Relaxed structures from a DFT study of Ta on Rh's site at the 1/2⟨110⟩ edge dislocation in Rh (Fm-3m)

They can include metastable forms and reference structures, such as a clean host or a free molecule. Learned potentials proposed many of the starting structures, and made any amorphous part.

The defect in the dipole's cell (Rh743Ta), relaxed in PBEsol with the first 500 atoms held:
744
Lattice="41.6992 0 0 0.0692 26.1953 2.3156 0 0 9.2623" pbc="T T T"
Rh 16.78 1.034 0.742
Rh 36.153 1.019 0.745
Rh 14 1.176 0.719
Rh 38.925 1.153 0.724
Rh 0.006 1.285 0.7
Rh 11.214 1.309 0.691
Rh 2.791 1.379 0.671
Rh 5.601 1.407 0.656
Rh 8.422 1.389 0.664
Rh 30.493 7.317 0.715
Rh 33.156 7.396 0.716
Rh 35.806 7.503 0.72
Rh 38.43 7.634 0.739
Rh 25.084 0.738 0.801
Rh 27.861 0.737 0.801
Rh 22.314 0.795 0.788
Rh 30.628 0.792 0.788
Rh 19.55 0.901 0.766
Rh 33.389 0.894 0.767
Rh 14.578 7.658 0.751
Rh 12.017 7.824 0.811
Rh 41.007 7.792 0.788
Rh 1.848 7.905 0.868
Rh 4.384 7.889 0.949
Rh 9.481 7.899 0.9
Rh 6.939 7.875 0.963
Rh 7.033 3.547 1.344
Rh 12.718 3.399 1.441
Rh 1.308 3.503 1.411
Rh 9.903 3.521 1.391
Rh 4.162 3.551 1.354
Rh 23.738 2.932 1.529
Rh 26.478 2.904 1.532
Rh 29.216 2.93 1.529
Rh 20.998 3.008 1.517
Rh 31.953 3.004 1.519
Rh 18.252 3.119 1.499
Rh 34.696 3.109 1.502
Rh 37.447 3.234 1.481
Rh 15.493 3.253 1.474
Rh 40.213 3.371 1.452
Rh 31.776 9.541 1.483
Rh 34.407 9.638 1.492
Rh 37.022 9.764 1.509
Rh 13.395 9.936 1.548
Rh 39.62 9.91 1.537
Rh 34.248 16.243 1.51
Rh 36.844 16.389 1.54
Rh 0.509 10.043 1.577
Rh 3.093 10.103 1.615
Rh 5.663 10.103 1.632
Rh 8.229 10.099 1.623
Rh 10.809 10.058 1.59
Rh 39.457 16.518 1.558
Rh 0.388 16.619 1.567
Rh 10.941 16.633 1.568
Rh 3.026 16.684 1.574
Rh 5.665 16.708 1.577
Rh 8.304 16.691 1.575
Rh 5.607 5.671 1.94
Rh 2.731 5.662 2.002
Rh 8.459 5.662 1.965
Rh 11.401 5.601 2.108
Rh 16.992 5.339 2.244
Rh 35.967 5.327 2.25
Rh 14.24 5.472 2.208
Rh 38.702 5.452 2.223
Rh 41.498 5.583 2.156
Rh 7.062 25.436 2.25
Rh 22.426 5.138 2.272
Rh 25.132 5.09 2.277
Rh 27.836 5.09 2.277
Rh 30.541 5.136 2.273
Rh 19.714 5.225 2.262
Rh 33.25 5.219 2.264
Rh 33.052 11.78 2.257
Rh 35.662 11.901 2.276
Rh 38.263 12.043 2.299
Rh 12.157 12.201 2.336
Rh 40.862 12.181 2.328
Rh 35.438 18.519 2.309
Rh 38.056 18.652 2.33
Rh 1.667 18.846 2.336
Rh 40.704 18.763 2.335
Rh 4.334 18.893 2.336
Rh 7.002 18.897 2.336
Rh 9.669 18.858 2.336
Rh 34.92 25 2.33
Rh 37.693 25.135 2.309
Rh 15.367 25.154 2.306
Rh 12.598 25.284 2.283
Rh 40.458 25.262 2.287
Rh 1.52 25.368 2.266
Rh 4.286 25.429 2.251
Rh 9.834 25.385 2.261
Rh 1.765 12.274 2.36
Rh 4.365 12.309 2.383
Rh 6.959 12.308 2.386
Rh 9.555 12.281 2.368
Rh 29.353 24.784 2.384
Rh 32.139 24.871 2.355
Rh 15.391 1.105 3.046
Rh 37.538 1.086 3.05
Rh 12.607 1.247 3.021
Rh 40.314 1.221 3.028
Rh 1.398 1.339 3
Rh 4.191 1.401 2.976
Rh 7.014 1.404 2.972
Rh 9.82 1.358 2.991
Rh 29.16 7.291 3.031
Rh 31.826 7.352 3.031
Rh 34.484 7.447 3.033
Rh 15.878 7.583 3.05
Rh 37.122 7.566 3.042
Rh 34.305 14.039 3.05
Rh 26.473 0.73 3.118
Rh 20.932 0.843 3.093
Rh 23.698 0.76 3.112
Rh 29.246 0.758 3.112
Rh 32.009 0.839 3.093
Rh 18.166 0.966 3.069
Rh 34.77 0.955 3.071
Rh 13.291 7.742 3.093
Rh 39.725 7.71 3.074
Rh 0.58 7.864 3.14
Rh 36.904 14.182 3.078
Rh 39.507 14.319 3.099
Rh 0.423 14.427 3.116
Rh 10.9 14.44 3.12
Rh 3.044 14.491 3.131
Rh 5.663 14.512 3.139
Rh 8.281 14.496 3.134
Rh 36.52 20.767 3.131
Rh 39.245 20.887 3.111
Rh 0.26 20.987 3.099
Rh 11.084 21.003 3.098
Rh 2.967 21.057 3.092
Rh 5.671 21.086 3.089
Rh 8.376 21.067 3.091
Rh 3.115 7.908 3.229
Rh 10.748 7.88 3.169
Rh 33.753 20.635 3.176
Rh 5.66 7.875 3.282
Rh 8.213 7.888 3.255
Rh 2.727 3.541 3.696
Rh 5.598 3.55 3.658
Rh 8.47 3.543 3.677
Rh 11.318 3.47 3.736
Rh 25.108 2.911 3.847
Rh 27.847 2.91 3.847
Rh 22.369 2.965 3.84
Rh 30.584 2.962 3.841
Rh 19.627 3.06 3.824
Rh 33.324 3.054 3.827
Rh 16.875 3.184 3.803
Rh 36.07 3.17 3.808
Rh 14.108 3.325 3.774
Rh 38.828 3.302 3.783
Rh 41.604 3.441 3.75
Rh 33.093 9.586 3.803
Rh 35.717 9.698 3.815
Rh 38.323 9.835 3.837
Rh 35.545 16.317 3.842
Rh 1.567 23.199 3.843
Rh 9.782 23.215 3.841
Rh 4.304 23.256 3.836
Rh 7.043 23.263 3.835
Rh 12.102 10.006 3.884
Rh 40.914 9.983 3.872
Rh 1.802 10.084 3.913
Rh 4.38 10.106 3.942
Rh 6.945 10.101 3.946
Rh 9.517 10.087 3.924
Rh 38.149 16.457 3.866
Rh 40.77 16.573 3.879
Rh 1.706 16.656 3.886
Rh 4.346 16.701 3.892
Rh 6.985 16.704 3.892
Rh 9.623 16.667 3.887
Rh 32.239 22.713 3.938
Rh 35.018 22.852 3.903
Rh 37.778 22.985 3.877
Rh 12.524 23.124 3.856
Rh 40.526 23.104 3.858
Rh 9.921 5.642 4.338
Rh 4.181 5.672 4.271
Rh 7.027 5.668 4.258
Rh 1.252 5.631 4.398
Rh 15.623 5.404 4.545
Rh 12.839 5.542 4.488
Rh 40.089 5.519 4.515
Rh 23.779 5.109 4.591
Rh 26.484 5.084 4.593
Rh 29.188 5.107 4.591
Rh 21.071 5.178 4.583
Rh 31.895 5.173 4.585
Rh 18.355 5.279 4.57
Rh 34.607 5.27 4.573
Rh 37.33 5.388 4.554
Rh 34.359 11.836 4.581
Rh 36.964 11.971 4.602
Rh 39.562 12.115 4.629
Rh 34.145 18.441 4.602
Rh 36.742 18.589 4.638
Rh 39.378 18.711 4.65
Rh 16.755 25.083 4.633
Rh 36.308 25.068 4.635
Rh 13.981 25.221 4.61
Rh 39.076 25.2 4.614
Rh 0.14 25.319 4.592
Rh 11.216 25.34 4.587
Rh 2.901 25.405 4.573
Rh 5.673 25.44 4.565
Rh 8.449 25.417 4.569
Rh 0.464 12.235 4.659
Rh 10.856 12.248 4.668
Rh 3.066 12.298 4.689
Rh 5.662 12.311 4.703
Rh 8.256 12.3 4.695
Rh 0.334 18.808 4.651
Rh 11.001 18.823 4.651
Rh 3 18.874 4.652
Rh 5.669 18.9 4.652
Rh 8.336 18.883 4.652
Rh 30.748 24.82 4.686
Rh 33.53 24.933 4.658
Rh 0.006 1.285 5.331
Rh 11.214 1.309 5.322
Rh 2.791 1.379 5.302
Rh 5.601 1.407 5.287
Rh 8.422 1.389 5.295
Rh 30.493 7.317 5.347
Rh 33.156 7.396 5.347
Rh 25.084 0.738 5.432
Rh 27.861 0.737 5.432
Rh 22.314 0.795 5.419
Rh 30.628 0.792 5.419
Rh 19.55 0.901 5.397
Rh 33.389 0.894 5.398
Rh 16.78 1.034 5.373
Rh 36.153 1.019 5.376
Rh 14 1.176 5.35
Rh 38.925 1.153 5.355
Rh 35.806 7.503 5.351
Rh 38.43 7.634 5.37
Rh 14.578 7.658 5.382
Rh 12.017 7.824 5.443
Rh 41.007 7.792 5.419
Rh 35.604 14.11 5.38
Rh 38.204 14.253 5.405
Rh 40.813 14.378 5.423
Rh 1.733 14.465 5.44
Rh 9.59 14.474 5.443
Rh 37.885 20.829 5.435
Rh 40.603 20.94 5.42
Rh 1.614 21.026 5.41
Rh 9.729 21.04 5.409
Rh 12.44 20.958 5.419
Rh 4.32 21.077 5.406
Rh 7.023 21.083 5.405
Rh 1.848 7.905 5.5
Rh 9.481 7.899 5.531
Rh 4.354 14.506 5.452
Rh 6.972 14.509 5.454
Rh 35.145 20.702 5.464
Rh 4.384 7.889 5.58
Rh 6.939 7.875 5.594
Rh 1.308 3.503 6.042
Rh 7.033 3.547 5.975
Rh 9.903 3.521 6.022
Rh 4.162 3.551 5.985
Rh 20.998 3.008 6.148
Rh 18.252 3.119 6.13
Rh 34.696 3.109 6.133
Rh 37.447 3.234 6.112
Rh 15.493 3.252 6.105
Rh 12.718 3.399 6.072
Rh 40.213 3.371 6.083
Rh 31.776 9.541 6.114
Rh 34.407 9.638 6.123
Rh 37.022 9.764 6.14
Rh 34.248 16.243 6.141
Rh 5.673 23.266 6.15
Rh 23.738 2.932 6.16
Rh 26.478 2.904 6.163
Rh 29.216 2.93 6.161
Rh 31.953 3.004 6.15
Rh 13.395 9.936 6.179
Rh 39.62 9.91 6.169
Rh 0.509 10.043 6.208
Rh 3.093 10.103 6.246
Rh 10.809 10.058 6.221
Rh 36.844 16.389 6.171
Rh 39.457 16.518 6.189
Rh 0.388 16.619 6.198
Rh 10.941 16.633 6.199
Rh 3.026 16.684 6.205
Rh 5.665 16.708 6.208
Rh 8.304 16.691 6.206
Rh 33.633 22.782 6.235
Rh 36.4 22.92 6.205
Rh 39.153 23.047 6.183
Rh 13.897 23.066 6.181
Rh 0.198 23.155 6.166
Rh 2.935 23.233 6.154
Rh 8.413 23.245 6.153
Rh 11.152 23.174 6.163
Rh 5.663 10.103 6.263
Rh 8.229 10.099 6.254
Rh 2.731 5.662 6.633
Rh 5.607 5.671 6.571
Rh 8.459 5.662 6.597
Rh 11.401 5.601 6.739
Rh 14.24 5.472 6.839
Rh 41.498 5.583 6.787
Rh 22.426 5.138 6.903
Rh 25.132 5.09 6.908
Rh 27.836 5.09 6.908
Rh 30.541 5.136 6.904
Rh 19.714 5.225 6.893
Rh 33.25 5.219 6.895
Rh 16.992 5.339 6.875
Rh 35.967 5.327 6.881
Rh 38.702 5.452 6.854
Rh 33.052 11.78 6.888
Rh 35.662 11.901 6.907
Rh 38.263 12.043 6.93
Rh 35.438 18.519 6.94
Rh 37.693 25.135 6.94
Rh 15.367 25.154 6.937
Rh 12.598 25.284 6.914
Rh 40.458 25.262 6.919
Rh 1.52 25.368 6.897
Rh 4.286 25.429 6.883
Rh 7.062 25.436 6.881
Rh 9.834 25.385 6.892
Rh 12.157 12.201 6.967
Rh 40.862 12.181 6.959
Rh 1.765 12.274 6.991
Rh 4.365 12.309 7.014
Rh 6.959 12.308 7.017
Rh 9.555 12.281 6.999
Rh 38.056 18.652 6.961
Rh 1.667 18.846 6.967
Rh 40.704 18.763 6.967
Rh 4.334 18.893 6.967
Rh 7.002 18.897 6.967
Rh 9.669 18.858 6.967
Rh 29.353 24.784 7.015
Rh 32.139 24.871 6.986
Rh 34.92 25 6.961
Rh 1.398 1.339 7.631
Rh 4.191 1.401 7.607
Rh 7.014 1.404 7.603
Rh 9.82 1.358 7.622
Rh 26.473 0.73 7.749
Rh 20.932 0.843 7.724
Rh 23.698 0.76 7.743
Rh 29.246 0.758 7.742
Rh 32.009 0.839 7.724
Rh 18.166 0.966 7.7
Rh 34.77 0.955 7.702
Rh 15.391 1.105 7.677
Rh 37.538 1.086 7.681
Rh 12.607 1.247 7.652
Rh 40.314 1.221 7.659
Rh 29.16 7.291 7.662
Rh 31.826 7.352 7.662
Rh 34.484 7.447 7.663
Rh 15.878 7.583 7.681
Rh 37.122 7.566 7.673
Rh 13.291 7.742 7.723
Rh 39.725 7.71 7.705
Rh 34.305 14.039 7.682
Rh 36.904 14.182 7.709
Rh 39.507 14.319 7.73
Rh 0.423 14.427 7.747
Rh 39.245 20.887 7.742
Rh 0.26 20.987 7.73
Rh 11.084 21.003 7.729
Rh 2.967 21.057 7.723
Rh 5.671 21.086 7.721
Rh 8.376 21.067 7.722
Rh 0.58 7.864 7.771
Rh 10.748 7.88 7.8
Rh 10.9 14.44 7.751
Rh 3.044 14.491 7.762
Rh 5.663 14.512 7.77
Rh 8.281 14.496 7.765
Rh 33.753 20.635 7.808
Rh 36.52 20.767 7.763
Rh 3.115 7.909 7.86
Rh 5.66 7.875 7.913
Rh 8.213 7.888 7.885
Rh 2.727 3.541 8.327
Rh 5.598 3.55 8.288
Rh 8.47 3.543 8.308
Rh 16.874 3.183 8.434
Rh 36.07 3.17 8.439
Rh 14.108 3.325 8.405
Rh 38.828 3.302 8.414
Rh 41.604 3.441 8.381
Rh 11.318 3.469 8.366
Rh 33.093 9.586 8.434
Rh 35.717 9.698 8.446
Rh 25.108 2.911 8.478
Rh 27.847 2.91 8.478
Rh 22.369 2.965 8.471
Rh 30.584 2.962 8.472
Rh 19.627 3.06 8.455
Rh 33.324 3.054 8.457
Rh 38.323 9.835 8.468
Rh 12.102 10.006 8.515
Rh 40.914 9.983 8.503
Rh 1.802 10.084 8.544
Rh 35.545 16.317 8.473
Rh 38.149 16.457 8.497
Rh 40.77 16.573 8.51
Rh 1.706 16.656 8.517
Rh 4.346 16.701 8.523
Rh 6.985 16.704 8.523
Rh 9.623 16.667 8.518
Rh 35.018 22.852 8.534
Rh 37.778 22.985 8.508
Rh 12.524 23.124 8.487
Rh 40.526 23.104 8.489
Rh 1.567 23.199 8.474
Rh 9.782 23.215 8.472
Rh 4.304 23.256 8.467
Rh 7.043 23.263 8.466
Rh 4.38 10.106 8.573
Rh 6.945 10.101 8.577
Rh 9.517 10.087 8.555
Rh 32.239 22.713 8.569
Rh 4.181 5.672 8.902
Rh 7.027 5.668 8.889
Rh 1.251 5.631 9.029
Rh 9.921 5.642 8.969
Rh 12.839 5.542 9.119
Rh 40.089 5.519 9.145
Rh 23.779 5.109 9.221
Rh 26.484 5.084 9.224
Rh 29.188 5.107 9.222
Rh 21.071 5.178 9.214
Rh 31.895 5.173 9.216
Rh 18.355 5.279 9.201
Rh 34.607 5.27 9.204
Rh 15.623 5.404 9.176
Rh 37.33 5.388 9.185
Rh 34.359 11.836 9.212
Rh 36.964 11.971 9.233
Rh 34.145 18.441 9.233
Rh 13.981 25.221 9.241
Rh 39.076 25.2 9.245
Rh 0.14 25.319 9.223
Rh 11.216 25.34 9.218
Rh 2.901 25.405 9.204
Rh 5.673 25.44 9.196
Rh 8.449 25.417 9.2
Rh 39.562 12.115 9.259
Rh 0.464 12.235 9.29
Rh 10.856 12.248 9.299
Rh 3.066 12.298 9.32
Rh 5.662 12.311 9.334
Rh 8.256 12.3 9.326
Rh 36.742 18.589 9.269
Rh 39.378 18.711 9.28
Rh 0.334 18.808 9.282
Rh 11.001 18.823 9.282
Rh 3 18.874 9.282
Rh 5.669 18.9 9.283
Rh 8.336 18.883 9.282
Rh 30.748 24.82 9.317
Rh 33.53 24.933 9.288
Rh 16.755 25.083 9.264
Rh 36.308 25.068 9.266
Rh 35.604 14.11 10.011
Rh 38.204 14.253 10.035
Rh 1.614 21.026 10.041
Rh 9.729 21.04 10.04
Rh 12.44 20.958 10.05
Rh 4.32 21.078 10.036
Rh 7.023 21.083 10.036
Rh 40.813 14.378 10.054
Rh 1.733 14.465 10.071
Rh 4.354 14.506 10.083
Rh 6.972 14.509 10.085
Rh 9.59 14.474 10.074
Rh 35.145 20.702 10.095
Rh 37.885 20.829 10.066
Rh 40.603 20.94 10.051
Rh 36.4 22.92 10.836
Rh 39.153 23.047 10.813
Rh 13.897 23.066 10.812
Rh 0.198 23.155 10.796
Rh 2.935 23.233 10.785
Rh 8.413 23.245 10.784
Rh 11.152 23.174 10.794
Rh 5.673 23.266 10.781
Rh 33.633 22.782 10.866
Rh 22.492 7.32 0.714
Rh 25.158 7.275 0.714
Rh 27.826 7.275 0.715
Rh 19.832 7.401 0.716
Rh 17.188 7.515 0.724
Rh 29.084 16.068 1.431
Rh 21.223 9.543 1.482
Rh 23.861 9.482 1.475
Rh 26.499 9.464 1.472
Rh 29.138 9.482 1.476
Rh 18.597 9.648 1.493
Rh 15.987 9.781 1.514
Rh 21.354 16.129 1.46
Rh 31.664 16.115 1.468
Rh 18.766 16.25 1.5
Rh 16.17 16.403 1.536
Rh 13.563 16.535 1.555
Rh 22.683 18.285 2.147
Rh 25.238 18.303 2.091
Rh 27.794 18.288 2.093
Rh 25.192 11.668 2.225
Rh 27.812 11.664 2.226
Rh 30.433 11.699 2.239
Rh 30.332 18.264 2.17
Rh 20.141 18.369 2.233
Rh 22.575 11.684 2.252
Rh 19.96 11.789 2.253
Rh 17.349 11.912 2.273
Rh 14.752 12.062 2.302
Rh 32.869 18.36 2.255
Rh 17.58 18.527 2.297
Rh 14.968 18.67 2.326
Rh 12.327 18.781 2.334
Rh 18.148 25.01 2.33
Rh 23.727 24.792 2.388
Rh 26.545 24.768 2.398
Rh 20.932 24.877 2.36
Rh 23.825 7.291 3.03
Rh 26.492 7.27 3.029
Rh 21.16 7.355 3.03
Rh 18.507 7.455 3.034
Rh 21.309 13.936 3.013
Rh 23.91 13.879 2.986
Rh 26.505 13.864 2.972
Rh 29.103 13.87 2.986
Rh 31.705 13.924 3.017
Rh 18.708 14.046 3.041
Rh 16.112 14.196 3.074
Rh 13.511 14.336 3.099
Rh 16.529 20.782 3.136
Rh 13.799 20.906 3.111
Rh 19.305 20.645 3.196
Rh 22.23 20.541 3.343
Rh 30.873 20.531 3.307
Rh 25.122 20.51 3.418
Rh 27.959 20.5 3.416
Rh 25.245 16.077 3.729
Rh 27.8 16.069 3.733
Rh 22.541 9.509 3.795
Rh 25.18 9.469 3.788
Rh 27.819 9.467 3.788
Rh 30.458 9.506 3.794
Rh 19.908 9.592 3.802
Rh 17.288 9.71 3.817
Rh 14.688 9.857 3.844
Rh 22.65 16.094 3.752
Rh 30.373 16.081 3.762
Rh 20.041 16.181 3.793
Rh 32.957 16.172 3.805
Rh 17.465 16.327 3.835
Rh 14.868 16.472 3.861
Rh 12.252 16.589 3.877
Rh 20.83 22.715 3.949
Rh 18.04 22.863 3.909
Rh 15.275 23.003 3.878
Rh 23.679 22.639 4.008
Rh 26.547 22.627 4.026
Rh 29.411 22.626 3.994
Rh 23.954 18.287 4.423
Rh 26.513 18.301 4.398
Rh 29.064 18.267 4.442
Rh 26.504 11.661 4.538
Rh 29.123 11.676 4.547
Rh 21.412 18.299 4.502
Rh 31.598 18.294 4.53
Rh 21.264 11.741 4.565
Rh 23.886 11.68 4.552
Rh 31.744 11.733 4.563
Rh 18.649 11.844 4.577
Rh 16.049 11.985 4.602
Rh 13.454 12.136 4.634
Rh 18.867 18.443 4.588
Rh 16.279 18.603 4.631
Rh 13.651 18.728 4.646
Rh 22.327 24.824 4.69
Rh 25.133 24.774 4.711
Rh 27.954 24.77 4.708
Rh 19.54 24.939 4.66
Rh 22.492 7.321 5.344
Rh 25.158 7.274 5.345
Rh 27.825 7.277 5.346
Rh 19.831 7.401 5.347
Rh 22.61 13.901 5.31
Rh 25.211 13.865 5.292
Rh 27.803 13.863 5.294
Rh 30.404 13.889 5.316
Rh 20.005 13.978 5.343
Rh 33.007 13.974 5.349
Rh 17.189 7.518 5.356
Rh 17.41 14.119 5.375
Rh 14.812 14.269 5.402
Rh 12.206 14.393 5.425
Rh 15.162 20.847 5.437
Rh 32.338 20.574 5.541
Rh 17.911 20.712 5.476
Rh 20.75 20.577 5.57
Rh 23.711 20.529 5.707
Rh 26.538 20.504 5.743
Rh 29.4 20.506 5.695
Rh 23.942 16.08 6.049
Rh 26.511 16.071 6.043
Rh 21.225 9.542 6.114
Rh 23.859 9.481 6.106
Rh 26.5 9.461 6.103
Rh 29.139 9.481 6.107
Rh 18.596 9.646 6.125
Rh 15.986 9.78 6.145
Rh 21.354 16.123 6.088
Rh 29.084 16.067 6.057
Rh 31.664 16.115 6.098
Rh 18.764 16.245 6.129
Rh 16.17 16.402 6.162
Rh 13.563 16.534 6.185
Rh 19.433 22.785 6.242
Rh 16.656 22.934 6.207
Rh 25.12 22.64 6.338
Rh 27.978 22.622 6.333
Rh 22.246 22.66 6.29
Rh 30.835 22.656 6.278
Rh 25.226 18.303 6.718
Rh 27.791 18.283 6.727
Rh 22.671 18.292 6.777
Rh 30.331 18.263 6.799
Rh 25.204 11.643 6.852
Rh 22.576 11.707 6.87
Rh 27.815 11.662 6.857
Rh 30.434 11.697 6.87
Rh 19.948 11.764 6.88
Rh 17.346 11.912 6.905
Rh 14.751 12.061 6.933
Rh 20.139 18.357 6.868
Rh 32.868 18.36 6.886
Rh 17.578 18.524 6.931
Rh 14.968 18.67 6.956
Rh 12.327 18.781 6.965
Rh 23.725 24.791 7.018
Rh 26.546 24.769 7.03
Rh 20.934 24.875 6.99
Rh 18.148 25.01 6.961
Rh 21.305 13.929 7.641
Rh 23.911 13.883 7.615
Rh 26.508 13.86 7.604
Rh 29.105 13.867 7.616
Rh 31.706 13.924 7.648
Rh 23.824 7.293 7.66
Rh 26.492 7.269 7.661
Rh 21.161 7.356 7.661
Rh 18.507 7.454 7.666
Rh 18.706 14.043 7.673
Rh 16.111 14.194 7.704
Rh 13.511 14.336 7.73
Rh 13.799 20.906 7.742
Rh 19.321 20.639 7.83
Rh 16.531 20.782 7.768
Rh 30.873 20.53 7.937
Rh 22.234 20.545 7.971
Rh 27.96 20.5 8.046
Rh 25.123 20.512 8.052
Rh 22.541 9.515 8.426
Rh 25.179 9.466 8.421
Rh 27.819 9.467 8.42
Rh 30.458 9.506 8.426
Rh 19.909 9.589 8.436
Rh 17.289 9.71 8.449
Ta 22.653 16.12 8.38
Rh 25.233 16.077 8.359
Rh 27.817 16.067 8.364
Rh 30.371 16.08 8.393
Rh 20.058 16.175 8.425
Rh 32.953 16.171 8.435
Rh 14.688 9.857 8.476
Rh 17.45 16.328 8.467
Rh 14.871 16.472 8.492
Rh 12.256 16.588 8.508
Rh 18.042 22.86 8.538
Rh 15.276 23.003 8.508
Rh 23.678 22.64 8.635
Rh 29.411 22.626 8.625
Rh 20.834 22.718 8.578
Rh 26.545 22.626 8.659
Rh 26.523 18.301 9.026
Rh 21.404 18.321 9.134
Rh 23.978 18.299 9.073
Rh 29.07 18.27 9.074
Rh 21.267 11.742 9.193
Rh 23.884 11.682 9.177
Rh 26.501 11.662 9.17
Rh 29.122 11.676 9.178
Rh 31.744 11.733 9.194
Rh 18.653 11.846 9.209
Rh 16.05 11.986 9.234
Rh 31.6 18.294 9.162
Rh 18.858 18.438 9.22
Rh 13.454 12.136 9.265
Rh 16.276 18.605 9.263
Rh 13.65 18.729 9.277
Rh 22.328 24.826 9.322
Rh 25.133 24.773 9.342
Rh 27.955 24.77 9.34
Rh 19.54 24.94 9.29
Rh 22.61 13.902 9.943
Rh 25.208 13.869 9.923
Rh 27.803 13.866 9.921
Rh 30.404 13.889 9.947
Rh 20.01 13.984 9.974
Rh 33.006 13.974 9.981
Rh 17.411 14.122 10.003
Rh 14.813 14.269 10.034
Rh 12.206 14.393 10.056
Rh 17.916 20.714 10.105
Rh 15.161 20.848 10.069
Rh 20.753 20.613 10.225
Rh 32.336 20.574 10.173
Rh 23.676 20.526 10.347
Rh 29.4 20.507 10.327
Rh 26.538 20.505 10.373
Rh 23.94 16.086 10.683
Rh 26.513 16.075 10.675
Rh 16.656 22.935 10.838
Rh 22.249 22.675 10.927
Rh 30.834 22.656 10.91
Rh 19.433 22.79 10.874
Rh 25.112 22.631 10.969
Rh 27.977 22.622 10.965
